Relaxed structures from a DFT study of Ni on Al's site at the 1/2⟨110⟩ edge dislocation in Al (Fm-3m)

They can include metastable forms and reference structures, such as a clean host or a free molecule. Learned potentials proposed many of the starting structures, and made any amorphous part.

The defect in the dipole's cell (Al743Ni), relaxed in PBEsol with the first 502 atoms held:
744
Lattice="44.2214 0 0 0.0733 27.8419 2.4589 0 0 9.8355" pbc="T T T"
Al 5.705 1.381 0.748
Al 17.616 1.38 0.744
Al 8.663 1.494 0.717
Al 11.652 1.538 0.703
Al 14.649 1.497 0.713
Al 26.454 0.918 0.82
Al 23.516 1.069 0.798
Al 2.763 1.239 0.775
Al 20.571 1.227 0.774
Al 23.913 7.932 0.781
Al 21.132 8.079 0.795
Al 18.395 8.247 0.841
Al 4.997 8.258 0.827
Al 7.69 8.405 0.917
Al 15.707 8.394 0.939
Al 10.361 8.413 1.019
Al 13.035 8.398 1.031
Al 7.086 3.719 1.524
Al 16.238 3.718 1.517
Al 10.112 3.793 1.476
Al 13.195 3.79 1.47
Al 25.085 3.265 1.61
Al 22.164 3.411 1.589
Al 4.118 3.578 1.564
Al 19.221 3.568 1.561
Al 25.406 10.202 1.598
Al 22.637 10.352 1.61
Al 3.505 10.539 1.625
Al 19.889 10.521 1.634
Al 28.343 17.11 1.567
Al 25.61 17.272 1.602
Al 22.864 17.443 1.628
Al 0.529 17.454 1.637
Al 3.306 17.599 1.646
Al 20.097 17.596 1.641
Al 6.101 17.719 1.649
Al 17.312 17.719 1.646
Al 8.904 17.8 1.65
Al 11.71 17.828 1.65
Al 14.514 17.8 1.649
Al 6.241 10.697 1.658
Al 17.155 10.689 1.668
Al 8.977 10.79 1.696
Al 11.7 10.8 1.716
Al 14.421 10.78 1.704
Al 11.655 6.036 2.095
Al 8.524 6.027 2.199
Al 14.783 6.018 2.173
Al 32.456 19.421 2.204
Al 35.13 19.397 2.23
Al 5.454 5.922 2.335
Al 17.883 5.912 2.322
Al 29.784 19.413 2.287
Al 37.802 19.424 2.337
Al 23.745 5.62 2.411
Al 20.845 5.761 2.386
Al 24.095 12.63 2.425
Al 21.346 12.799 2.448
Al 27.1 19.546 2.389
Al 40.5 19.578 2.42
Al 24.37 19.717 2.442
Al 1.468 26.739 2.443
Al 22.008 26.727 2.445
Al 4.394 26.88 2.424
Al 19.069 26.879 2.423
Al 7.321 27.003 2.404
Al 16.133 27.007 2.401
Al 4.802 12.976 2.467
Al 18.598 12.964 2.473
Al 7.563 13.094 2.491
Al 10.326 13.146 2.512
Al 13.083 13.143 2.515
Al 15.841 13.085 2.497
Al 43.249 19.729 2.456
Al 1.818 19.867 2.466
Al 21.592 19.866 2.459
Al 4.633 19.992 2.464
Al 18.784 19.995 2.46
Al 7.463 20.091 2.46
Al 10.297 20.148 2.455
Al 13.13 20.15 2.454
Al 15.961 20.096 2.456
Al 27.911 26.417 2.5
Al 24.955 26.569 2.469
Al 22.045 1.147 3.245
Al 4.233 1.311 3.221
Al 19.095 1.305 3.219
Al 7.181 1.444 3.191
Al 16.135 1.446 3.186
Al 10.153 1.526 3.166
Al 13.155 1.528 3.164
Al 22.517 8.003 3.244
Al 25.527 14.91 3.235
Al 24.986 0.992 3.268
Al 19.757 8.16 3.271
Al 6.349 8.34 3.325
Al 17.047 8.333 3.343
Al 22.78 15.08 3.26
Al 20.027 15.244 3.281
Al 3.373 15.255 3.282
Al 6.145 15.385 3.292
Al 17.263 15.379 3.293
Al 8.927 15.467 3.3
Al 11.709 15.494 3.305
Al 14.488 15.464 3.302
Al 26.151 21.96 3.344
Al 41.551 21.98 3.324
Al 0.233 22.114 3.297
Al 23.22 22.108 3.301
Al 3.112 22.243 3.283
Al 20.329 22.245 3.282
Al 5.983 22.359 3.272
Al 8.851 22.444 3.263
Al 14.583 22.448 3.261
Al 17.453 22.364 3.269
Al 11.717 22.477 3.258
Al 9.027 8.428 3.433
Al 38.572 21.845 3.403
Al 11.697 8.394 3.499
Al 14.37 8.41 3.452
Al 29.195 21.825 3.464
Al 32.335 21.783 3.596
Al 35.453 21.777 3.557
Al 11.652 3.796 3.923
Al 20.697 3.488 4.035
Al 17.735 3.647 4
Al 5.596 3.651 4.005
Al 8.59 3.769 3.958
Al 14.726 3.768 3.95
Al 29.711 17.058 4.007
Al 26.977 17.185 4.044
Al 23.627 3.337 4.059
Al 24.019 10.274 4.062
Al 21.261 10.434 4.079
Al 4.874 10.62 4.099
Al 18.521 10.609 4.109
Al 15.787 10.747 4.146
Al 7.609 10.757 4.136
Al 24.239 17.359 4.075
Al 43.371 17.377 4.088
Al 1.915 17.529 4.102
Al 21.483 17.522 4.095
Al 4.702 17.663 4.107
Al 18.706 17.662 4.103
Al 7.502 17.765 4.108
Al 10.307 17.821 4.109
Al 13.113 17.821 4.108
Al 15.914 17.766 4.107
Al 39.931 24.183 4.148
Al 24.828 24.307 4.126
Al 42.873 24.327 4.119
Al 1.567 24.467 4.101
Al 21.895 24.46 4.102
Al 4.472 24.598 4.084
Al 18.979 24.6 4.082
Al 7.372 24.71 4.068
Al 16.072 24.715 4.065
Al 10.271 24.779 4.057
Al 13.17 24.782 4.056
Al 10.341 10.801 4.169
Al 13.059 10.794 4.173
Al 30.812 24.04 4.214
Al 33.891 24.019 4.233
Al 27.795 24.149 4.164
Al 36.945 24.056 4.194
Al 10.096 6.039 4.586
Al 13.213 6.032 4.57
Al 6.968 5.985 4.738
Al 16.353 5.978 4.715
Al 31.12 19.407 4.694
Al 33.794 19.418 4.661
Al 36.464 19.389 4.739
Al 19.376 5.836 4.822
Al 3.973 5.853 4.828
Al 28.445 19.463 4.802
Al 39.144 19.496 4.844
Al 11.724 27.094 4.846
Al 25.187 5.554 4.878
Al 22.299 5.689 4.859
Al 25.473 12.552 4.875
Al 22.72 12.714 4.894
Al 3.424 12.899 4.914
Al 19.973 12.884 4.919
Al 6.181 13.042 4.938
Al 17.221 13.032 4.944
Al 25.742 19.634 4.881
Al 41.868 19.656 4.902
Al 0.419 19.799 4.922
Al 22.986 19.793 4.912
Al 3.223 19.931 4.925
Al 20.191 19.933 4.919
Al 6.047 20.046 4.921
Al 17.374 20.05 4.917
Al 8.88 20.126 4.916
Al 14.546 20.129 4.914
Al 11.713 20.156 4.913
Al 26.432 26.49 4.943
Al 23.481 26.648 4.915
Al 44.226 26.667 4.911
Al 2.931 26.811 4.892
Al 20.538 26.804 4.893
Al 5.857 26.946 4.872
Al 17.601 26.947 4.871
Al 8.787 27.05 4.854
Al 14.664 27.054 4.852
Al 8.945 13.128 4.961
Al 14.462 13.121 4.967
Al 11.705 13.151 4.976
Al 29.393 26.355 4.975
Al 8.663 1.494 5.635
Al 11.652 1.538 5.621
Al 14.649 1.497 5.631
Al 26.454 0.919 5.738
Al 23.516 1.069 5.716
Al 2.763 1.239 5.692
Al 20.571 1.227 5.692
Al 5.705 1.381 5.666
Al 17.616 1.38 5.662
Al 23.913 7.932 5.698
Al 21.132 8.079 5.712
Al 4.997 8.258 5.745
Al 26.903 14.833 5.681
Al 24.154 14.994 5.707
Al 1.99 15.178 5.734
Al 21.405 15.164 5.73
Al 4.758 15.325 5.746
Al 18.647 15.317 5.747
Al 1.674 22.179 5.749
Al 21.772 22.178 5.749
Al 4.548 22.304 5.736
Al 18.89 22.308 5.734
Al 7.418 22.407 5.726
Al 16.018 22.412 5.723
Al 10.284 22.468 5.719
Al 13.15 22.47 5.718
Al 18.395 8.247 5.759
Al 7.69 8.405 5.835
Al 7.536 15.433 5.756
Al 15.876 15.428 5.757
Al 10.318 15.488 5.762
Al 13.099 15.486 5.763
Al 27.652 21.885 5.85
Al 40.076 21.911 5.812
Al 24.678 22.036 5.776
Al 43.008 22.048 5.767
Al 10.361 8.413 5.937
Al 13.035 8.397 5.948
Al 15.707 8.394 5.856
Al 37.025 21.797 5.938
Al 30.769 21.792 6.005
Al 33.892 21.778 6.059
Al 7.086 3.719 6.442
Al 16.238 3.718 6.435
Al 10.112 3.792 6.393
Al 13.195 3.789 6.388
Al 25.085 3.265 6.528
Al 22.164 3.411 6.507
Al 4.118 3.578 6.481
Al 19.221 3.568 6.479
Al 25.406 10.202 6.516
Al 22.637 10.352 6.528
Al 3.505 10.539 6.543
Al 28.343 17.11 6.485
Al 25.61 17.272 6.52
Al 22.864 17.443 6.545
Al 20.435 24.532 6.55
Al 5.922 24.658 6.534
Al 17.525 24.662 6.532
Al 8.822 24.752 6.52
Al 11.72 24.79 6.514
Al 14.621 24.756 6.518
Al 19.889 10.521 6.552
Al 6.241 10.697 6.576
Al 17.155 10.689 6.586
Al 8.977 10.79 6.614
Al 11.7 10.8 6.634
Al 14.421 10.78 6.622
Al 0.529 17.454 6.555
Al 3.306 17.599 6.564
Al 20.097 17.596 6.559
Al 6.101 17.719 6.567
Al 17.312 17.719 6.564
Al 8.904 17.8 6.567
Al 11.71 17.828 6.567
Al 14.514 17.8 6.566
Al 29.296 24.082 6.648
Al 38.444 24.113 6.628
Al 26.307 24.227 6.601
Al 41.407 24.255 6.591
Al 0.112 24.398 6.568
Al 23.359 24.385 6.572
Al 3.02 24.534 6.551
Al 32.348 24.023 6.691
Al 35.428 24.026 6.677
Al 11.655 6.036 7.013
Al 8.525 6.027 7.116
Al 14.782 6.018 7.09
Al 32.456 19.421 7.122
Al 35.13 19.397 7.148
Al 17.883 5.912 7.24
Al 29.784 19.413 7.205
Al 23.745 5.62 7.328
Al 20.845 5.761 7.304
Al 5.454 5.922 7.253
Al 24.095 12.63 7.343
Al 37.801 19.424 7.254
Al 27.1 19.546 7.307
Al 40.499 19.578 7.338
Al 4.394 26.88 7.342
Al 19.069 26.879 7.341
Al 7.321 27.003 7.321
Al 16.133 27.007 7.319
Al 10.255 27.081 7.307
Al 13.195 27.084 7.307
Al 21.346 12.799 7.365
Al 4.802 12.976 7.385
Al 18.598 12.964 7.391
Al 7.563 13.094 7.408
Al 10.326 13.146 7.43
Al 13.083 13.143 7.433
Al 15.841 13.085 7.415
Al 24.37 19.717 7.36
Al 43.249 19.729 7.374
Al 1.818 19.867 7.383
Al 21.592 19.866 7.376
Al 4.633 19.992 7.382
Al 18.784 19.995 7.377
Al 7.463 20.091 7.377
Al 10.297 20.148 7.373
Al 13.13 20.15 7.372
Al 15.961 20.096 7.374
Al 27.911 26.417 7.418
Al 24.955 26.569 7.387
Al 1.468 26.739 7.361
Al 22.008 26.727 7.363
Al 4.233 1.311 8.139
Al 19.095 1.305 8.136
Al 7.181 1.444 8.108
Al 16.135 1.446 8.104
Al 10.153 1.526 8.083
Al 13.154 1.528 8.081
Al 24.986 0.992 8.185
Al 22.045 1.147 8.163
Al 22.518 8.003 8.161
Al 19.757 8.159 8.188
Al 6.349 8.34 8.242
Al 25.527 14.91 8.153
Al 22.78 15.08 8.178
Al 20.027 15.244 8.198
Al 3.373 15.255 8.199
Al 6.145 15.385 8.21
Al 17.263 15.379 8.211
Al 8.927 15.467 8.218
Al 11.709 15.494 8.223
Al 14.488 15.464 8.22
Al 41.551 21.98 8.242
Al 0.233 22.114 8.215
Al 23.22 22.108 8.219
Al 3.112 22.243 8.201
Al 20.329 22.245 8.2
Al 5.983 22.359 8.19
Al 8.851 22.444 8.18
Al 14.583 22.448 8.178
Al 17.453 22.364 8.187
Al 11.717 22.477 8.176
Al 17.047 8.334 8.26
Al 38.571 21.845 8.321
Al 26.151 21.96 8.262
Al 9.026 8.428 8.35
Al 11.697 8.394 8.416
Al 14.37 8.41 8.369
Al 29.195 21.825 8.382
Al 32.335 21.783 8.514
Al 35.454 21.777 8.475
Al 11.652 3.796 8.841
Al 17.735 3.647 8.917
Al 5.597 3.651 8.922
Al 8.59 3.769 8.875
Al 14.726 3.768 8.867
Al 29.711 17.058 8.924
Al 23.627 3.337 8.976
Al 20.697 3.488 8.953
Al 24.019 10.274 8.979
Al 21.261 10.434 8.996
Al 4.874 10.62 9.017
Al 18.522 10.609 9.026
Al 26.977 17.185 8.961
Al 24.239 17.359 8.993
Al 43.371 17.377 9.005
Al 1.915 17.529 9.019
Al 21.483 17.522 9.012
Al 4.702 17.663 9.024
Al 18.706 17.662 9.021
Al 7.502 17.765 9.025
Al 10.307 17.821 9.026
Al 13.113 17.821 9.025
Al 15.914 17.766 9.024
Al 24.828 24.307 9.044
Al 42.874 24.327 9.037
Al 1.567 24.467 9.018
Al 21.895 24.46 9.019
Al 4.472 24.598 9.001
Al 18.979 24.6 8.999
Al 7.372 24.71 8.985
Al 16.072 24.715 8.983
Al 10.271 24.779 8.975
Al 13.17 24.782 8.974
Al 15.787 10.747 9.063
Al 7.609 10.757 9.053
Al 10.341 10.801 9.086
Al 13.059 10.794 9.09
Al 30.812 24.04 9.132
Al 27.795 24.149 9.081
Al 36.945 24.057 9.111
Al 39.931 24.182 9.066
Al 33.891 24.019 9.151
Al 10.095 6.039 9.503
Al 13.213 6.032 9.488
Al 16.352 5.978 9.631
Al 31.12 19.407 9.612
Al 33.794 19.418 9.578
Al 19.376 5.836 9.739
Al 3.973 5.853 9.745
Al 6.968 5.985 9.654
Al 36.464 19.389 9.656
Al 28.445 19.463 9.719
Al 25.187 5.554 9.795
Al 22.299 5.689 9.777
Al 25.473 12.552 9.792
Al 22.72 12.714 9.812
Al 3.424 12.899 9.832
Al 19.973 12.884 9.837
Al 39.145 19.496 9.761
Al 25.742 19.634 9.798
Al 41.868 19.656 9.819
Al 0.419 19.799 9.839
Al 22.986 19.793 9.829
Al 3.223 19.932 9.842
Al 20.191 19.933 9.836
Al 6.047 20.046 9.838
Al 17.374 20.05 9.834
Al 8.88 20.126 9.833
Al 14.546 20.129 9.831
Al 11.713 20.156 9.83
Al 23.481 26.648 9.833
Al 44.226 26.667 9.828
Al 2.931 26.811 9.81
Al 20.538 26.804 9.81
Al 5.857 26.946 9.79
Al 17.601 26.948 9.788
Al 8.787 27.05 9.771
Al 11.724 27.094 9.764
Al 14.664 27.054 9.77
Al 6.181 13.042 9.855
Al 17.221 13.032 9.861
Al 8.945 13.128 9.878
Al 14.462 13.122 9.884
Al 11.705 13.151 9.893
Al 29.393 26.355 9.893
Al 26.432 26.49 9.86
Al 26.903 14.833 10.599
Al 24.154 14.994 10.624
Al 21.405 15.164 10.648
Al 7.418 22.407 10.643
Al 16.018 22.412 10.64
Al 10.284 22.468 10.636
Al 13.15 22.47 10.635
Al 1.99 15.178 10.651
Al 4.758 15.325 10.664
Al 18.647 15.317 10.664
Al 7.536 15.433 10.673
Al 15.876 15.428 10.674
Al 10.318 15.488 10.68
Al 13.099 15.486 10.681
Al 40.076 21.911 10.729
Al 24.677 22.036 10.693
Al 43.008 22.048 10.684
Al 1.674 22.179 10.666
Al 21.772 22.178 10.667
Al 4.548 22.304 10.654
Al 18.89 22.308 10.651
Al 27.652 21.885 10.767
Al 30.769 21.792 10.922
Al 37.025 21.797 10.855
Al 33.892 21.778 10.976
Al 17.525 24.662 11.449
Al 8.822 24.751 11.437
Al 11.72 24.79 11.431
Al 14.621 24.756 11.435
Al 38.444 24.113 11.545
Al 26.307 24.227 11.519
Al 41.407 24.255 11.508
Al 0.112 24.398 11.485
Al 23.359 24.385 11.489
Al 3.02 24.534 11.468
Al 20.435 24.532 11.468
Al 5.922 24.658 11.452
Al 32.348 24.023 11.608
Al 35.428 24.026 11.594
Al 29.296 24.082 11.565
Al 10.255 27.081 12.225
Al 13.195 27.084 12.224
Al 29.395 0.798 0.84
Al 38.195 0.835 0.836
Al 41.119 0.962 0.816
Al 44.049 1.097 0.795
Al 29.562 7.708 0.784
Al 32.412 7.665 0.795
Al 38.007 7.731 0.842
Al 26.73 7.805 0.782
Al 40.846 7.84 0.781
Al 43.678 7.964 0.773
Al 2.248 8.104 0.788
Al 32.336 0.737 0.853
Al 35.273 0.75 0.85
Al 35.26 7.671 0.855
Al 31.077 17.028 1.534
Al 33.796 17.012 1.528
Al 33.808 3.043 1.647
Al 27.998 3.14 1.628
Al 30.905 3.059 1.64
Al 36.696 3.106 1.643
Al 39.582 3.191 1.626
Al 42.491 3.305 1.604
Al 1.184 3.436 1.588
Al 30.998 10.004 1.592
Al 33.79 9.991 1.587
Al 36.604 9.953 1.637
Al 28.198 10.08 1.595
Al 39.411 10.113 1.589
Al 42.193 10.229 1.596
Al 0.748 10.377 1.606
Al 36.522 17.03 1.552
Al 39.257 17.133 1.589
Al 41.995 17.296 1.618
Al 29.506 5.395 2.434
Al 32.392 5.356 2.444
Al 26.63 5.493 2.426
Al 40.937 5.539 2.424
Al 43.832 5.653 2.405
Al 2.508 5.785 2.388
Al 32.409 12.322 2.399
Al 35.192 12.3 2.402
Al 29.631 12.372 2.402
Al 37.964 12.365 2.409
Al 26.857 12.48 2.41
Al 40.741 12.502 2.417
Al 43.507 12.653 2.428
Al 2.045 12.818 2.445
Al 35.272 5.42 2.461
Al 38.046 5.492 2.457
Al 30.882 26.311 2.529
Al 33.881 26.283 2.536
Al 36.864 26.336 2.518
Al 39.817 26.456 2.488
Al 42.757 26.597 2.463
Al 1.295 1.167 3.244
Al 30.987 7.678 3.245
Al 33.882 7.661 3.246
Al 28.147 7.752 3.242
Al 39.379 7.779 3.236
Al 25.32 7.866 3.239
Al 42.262 7.899 3.233
Al 0.854 8.033 3.238
Al 31.042 14.684 3.191
Al 33.801 14.656 3.185
Al 36.557 14.68 3.202
Al 28.281 14.767 3.211
Al 39.317 14.781 3.225
Al 42.076 14.933 3.248
Al 33.807 0.731 3.311
Al 30.862 0.754 3.305
Al 36.735 0.792 3.3
Al 27.924 0.853 3.29
Al 39.656 0.894 3.282
Al 42.588 1.024 3.261
Ni 36.63 7.689 3.253
Al 3.628 8.178 3.261
Al 0.611 15.097 3.267
Al 2.647 3.507 4.035
Al 35.241 9.927 4.029
Al 32.422 9.977 4.047
Al 37.971 9.996 4.031
Al 40.779 10.153 4.048
Al 32.439 17.014 3.986
Al 35.158 17.013 3.995
Al 37.889 17.068 4.029
Al 32.354 3.034 4.098
Al 29.453 3.092 4.093
Al 35.254 3.073 4.096
Al 38.138 3.15 4.085
Al 26.543 3.2 4.079
Al 41.043 3.236 4.068
Al 43.946 3.369 4.054
Al 29.602 10.037 4.054
Al 26.803 10.136 4.054
Al 43.58 10.302 4.06
Al 2.126 10.457 4.072
Al 40.624 17.211 4.064
Al 33.79 5.337 4.902
Al 28.067 5.441 4.89
Al 30.939 5.365 4.898
Al 36.662 5.45 4.851
Al 39.542 5.467 4.888
Al 42.396 5.592 4.873
Al 1.058 5.72 4.857
Al 31.021 12.337 4.858
Al 33.804 12.304 4.853
Al 36.578 12.323 4.853
Al 28.242 12.421 4.864
Al 39.353 12.431 4.867
Al 42.126 12.573 4.88
Al 0.667 12.736 4.894
Al 41.288 26.526 4.933
Al 32.38 26.286 4.994
Al 35.38 26.297 4.989
Al 38.342 26.388 4.963
Al 35.255 7.675 5.64
Al 38.004 7.736 5.629
Al 32.423 14.66 5.642
Al 35.179 14.662 5.649
Al 38.198 0.833 5.747
Al 41.123 0.956 5.729
Al 44.05 1.096 5.712
Al 29.561 7.711 5.704
Al 32.41 7.66 5.699
Al 26.73 7.805 5.698
Al 40.846 7.835 5.686
Al 43.677 7.966 5.694
Al 2.248 8.104 5.703
Al 29.663 14.716 5.658
Al 37.937 14.723 5.671
Al 40.697 14.849 5.694
Al 43.452 15.014 5.717
Al 32.333 0.732 5.768
Al 35.271 0.748 5.763
Al 29.394 0.797 5.758
Al 33.797 17.009 6.445
Al 27.999 3.141 6.545
Al 36.696 3.09 6.544
Al 39.592 3.178 6.539
Al 42.492 3.301 6.522
Al 1.183 3.437 6.504
Al 31.005 10.002 6.507
Al 33.818 9.976 6.499
Al 36.604 10.025 6.529
Al 28.197 10.082 6.513
Al 39.387 10.097 6.499
Al 42.187 10.227 6.51
Al 0.749 10.38 6.523
Al 31.078 17.027 6.451
Al 36.522 17.026 6.469
Al 39.257 17.131 6.506
Al 41.995 17.294 6.536
Al 33.804 3.034 6.561
Al 30.905 3.055 6.557
Al 35.235 5.37 7.333
Al 38.091 5.437 7.324
Al 26.628 5.493 7.343
Al 40.962 5.53 7.342
Al 43.836 5.654 7.324
Al 2.51 5.785 7.305
Al 32.41 12.317 7.314
Al 35.188 12.325 7.316
Al 29.63 12.372 7.32
Al 37.968 12.386 7.323
Al 26.857 12.48 7.328
Al 40.742 12.499 7.332
Al 43.509 12.653 7.346
Al 32.371 5.347 7.363
Al 29.503 5.395 7.353
Al 2.045 12.818 7.363
Al 30.882 26.311 7.447
Al 36.864 26.334 7.436
Al 39.819 26.453 7.405
Al 42.758 26.596 7.379
Al 33.88 26.28 7.453
Al 31.043 14.682 8.108
Al 33.799 14.661 8.101
Al 36.557 14.685 8.121
Al 28.283 14.766 8.129
Al 39.319 14.785 8.142
Al 33.802 0.727 8.229
Al 30.865 0.756 8.224
Al 36.735 0.786 8.216
Al 27.926 0.853 8.208
Al 39.661 0.89 8.201
Al 42.584 1.026 8.181
Al 1.293 1.168 8.162
Al 30.974 7.679 8.164
Al 33.815 7.66 8.166
Al 36.631 7.698 8.159
Al 28.141 7.752 8.16
Al 39.447 7.782 8.152
Al 25.319 7.866 8.156
Al 42.276 7.9 8.15
Al 0.86 8.033 8.155
Al 3.629 8.178 8.178
Al 42.074 14.931 8.165
Al 0.609 15.096 8.185
Al 32.438 17.017 8.903
Al 35.157 17.011 8.913
Al 37.889 17.068 8.947
Al 32.355 3.04 9.02
Al 29.451 3.093 9.011
Al 35.249 3.05 9.017
Al 38.144 3.126 9.005
Al 26.543 3.199 8.996
Al 41.039 3.242 8.99
Al 43.948 3.37 8.971
Al 2.647 3.507 8.953
Al 29.597 10.037 8.97
Al 32.4 9.987 8.964
Al 35.205 9.982 8.991
Al 38.001 10.044 8.99
Al 26.801 10.137 8.973
Al 40.798 10.163 8.966
Al 43.584 10.302 8.976
Al 2.129 10.457 8.991
Al 40.625 17.213 8.981
Al 28.066 5.438 9.807
Al 30.945 5.366 9.82
Al 33.821 5.354 9.83
Al 36.663 5.38 9.791
Al 39.506 5.483 9.814
Al 42.39 5.593 9.794
Al 1.06 5.718 9.775
Al 31.019 12.34 9.776
Al 33.8 12.316 9.772
Al 36.578 12.339 9.786
Al 28.242 12.42 9.783
Al 39.354 12.438 9.785
Al 42.125 12.575 9.798
Al 0.666 12.735 9.813
Al 32.378 26.284 9.912
Al 35.378 26.299 9.907
Al 38.343 26.39 9.88
Al 41.29 26.524 9.85
Al 29.662 14.717 10.577
Al 32.421 14.664 10.562
Al 35.178 14.665 10.57
Al 37.938 14.727 10.592
Al 40.698 14.853 10.614
Al 43.452 15.014 10.635
